Relaxed structures: TiAg2

Films of TiAg2 with (10-11) faces were cut to different thicknesses. Each has the bulk's composition, and bare surfaces. The in-plane lattice was held at the bulk's, and all atoms relaxed.

The (10-11) surface of TiAg2 (P6/mmm), 4.5 Å film, relaxed in r2SCAN:
6
Lattice="5.3854 -0.0014 0 -2.0121 4.1994 0 0 0 15.9702" pbc="T T F"
Ag 4.215 2.02 6.51
Ag 1.817 3.452 6.916
Ti 1.233 0.591 7.206
Ti 2.856 1.369 8.764
Ag 0.261 2.707 9.054
Ag 3.248 4.138 9.46

The (10-11) surface of TiAg2 (P6/mmm), 4.5 Å film, relaxed in PBEsol:
6
Lattice="5.3341 0.0008 0 -1.9912 4.1558 0 0 0 15.9702" pbc="T T F"
Ag 4.189 2.007 6.515
Ag 1.813 3.424 6.937
Ti 1.21 0.58 7.224
Ti 2.841 1.361 8.746
Ag 0.247 2.673 9.033
Ag 3.206 4.091 9.455

The (10-11) surface of TiAg2 (P6/mmm), 6.7 Å film, relaxed in r2SCAN:
9
Lattice="5.3854 -0.0014 0 -2.0121 4.1994 0 0 0 18.1978" pbc="T T F"
Ag 4.171 1.999 6.538
Ag 1.902 3.493 6.979
Ti 1.43 0.685 7.134
Ag 0.137 2.647 8.856
Ti 2.726 1.306 9.099
Ag 3.304 4.165 9.342
Ti 4.023 1.928 11.064
Ag 1.539 3.319 11.219
Ag 1.282 0.614 11.66

The (10-11) surface of TiAg2 (P6/mmm), 6.7 Å film, relaxed in PBEsol:
9
Lattice="5.3341 0.0008 0 -1.9912 4.1558 0 0 0 18.1978" pbc="T T F"
Ag 4.13 1.979 6.589
Ag 1.868 3.45 6.989
Ti 1.399 0.67 7.127
Ag 0.148 2.626 8.879
Ti 2.701 1.294 9.099
Ag 3.263 4.118 9.318
Ti 4.003 1.918 11.071
Ag 1.542 3.294 11.209
Ag 1.272 0.609 11.609

The (10-11) surface of TiAg2 (P6/mmm), 8.9 Å film, relaxed in r2SCAN:
12
Lattice="5.3854 -0.0014 0 -2.0121 4.1994 0 0 0 20.4255" pbc="T T F"
Ag 4.139 1.983 6.535
Ag 1.88 3.482 6.965
Ti 1.409 0.675 7.093
Ag 0.115 2.637 8.82
Ti 2.779 1.331 9.161
Ag 3.318 4.171 9.322
Ag 1.486 3.294 11.103
Ti 4.038 1.935 11.265
Ag 1.316 0.63 11.606
Ti 0.021 2.592 13.333
Ag 2.924 3.983 13.46
Ag 2.677 1.283 13.891

The (10-11) surface of TiAg2 (P6/mmm), 8.9 Å film, relaxed in PBEsol:
12
Lattice="5.3341 0.0008 0 -1.9912 4.1558 0 0 0 20.4255" pbc="T T F"
Ag 4.111 1.97 6.611
Ag 1.836 3.435 6.98
Ti 1.378 0.66 7.103
Ag 0.131 2.618 8.879
Ti 2.755 1.32 9.158
Ag 3.263 4.118 9.296
Ag 1.499 3.273 11.13
Ti 3.998 1.915 11.268
Ag 1.287 0.617 11.547
Ti 0.041 2.574 13.322
Ag 2.925 3.957 13.445
Ag 2.641 1.266 13.814

The (10-11) surface of TiAg2 (P6/mmm), 11.1 Å film, relaxed in r2SCAN:
15
Lattice="5.3854 -0.0014 0 -2.0121 4.1994 0 0 0 22.6531" pbc="T T F"
Ag 4.13 1.979 6.519
Ag 1.886 3.485 6.98
Ti 1.389 0.666 7.125
Ag 0.102 2.631 8.819
Ti 2.779 1.332 9.057
Ag 3.316 4.171 9.344
Ag 1.459 3.281 11.073
Ti 4.09 1.959 11.327
Ag 1.335 0.639 11.58
Ag 2.851 3.948 13.309
Ti 0.015 2.589 13.596
Ag 2.692 1.29 13.834
Ti 1.405 3.255 15.529
Ag 0.908 0.435 15.673
Ag 4.049 1.94 16.134

The (10-11) surface of TiAg2 (P6/mmm), 11.1 Å film, relaxed in PBEsol:
15
Lattice="5.3341 0.0008 0 -1.9912 4.1558 0 0 0 22.6531" pbc="T T F"
Ag 4.097 1.963 6.588
Ag 1.846 3.439 7.007
Ti 1.348 0.646 7.14
Ag 0.111 2.608 8.87
Ti 2.747 1.316 9.077
Ag 3.263 4.118 9.335
Ag 1.462 3.256 11.106
Ti 4.052 1.941 11.327
Ag 1.307 0.626 11.547
Ag 2.849 3.92 13.318
Ti 0.022 2.565 13.576
Ag 2.658 1.274 13.784
Ti 1.421 3.236 15.514
Ag 0.923 0.442 15.646
Ag 4.006 1.919 16.066
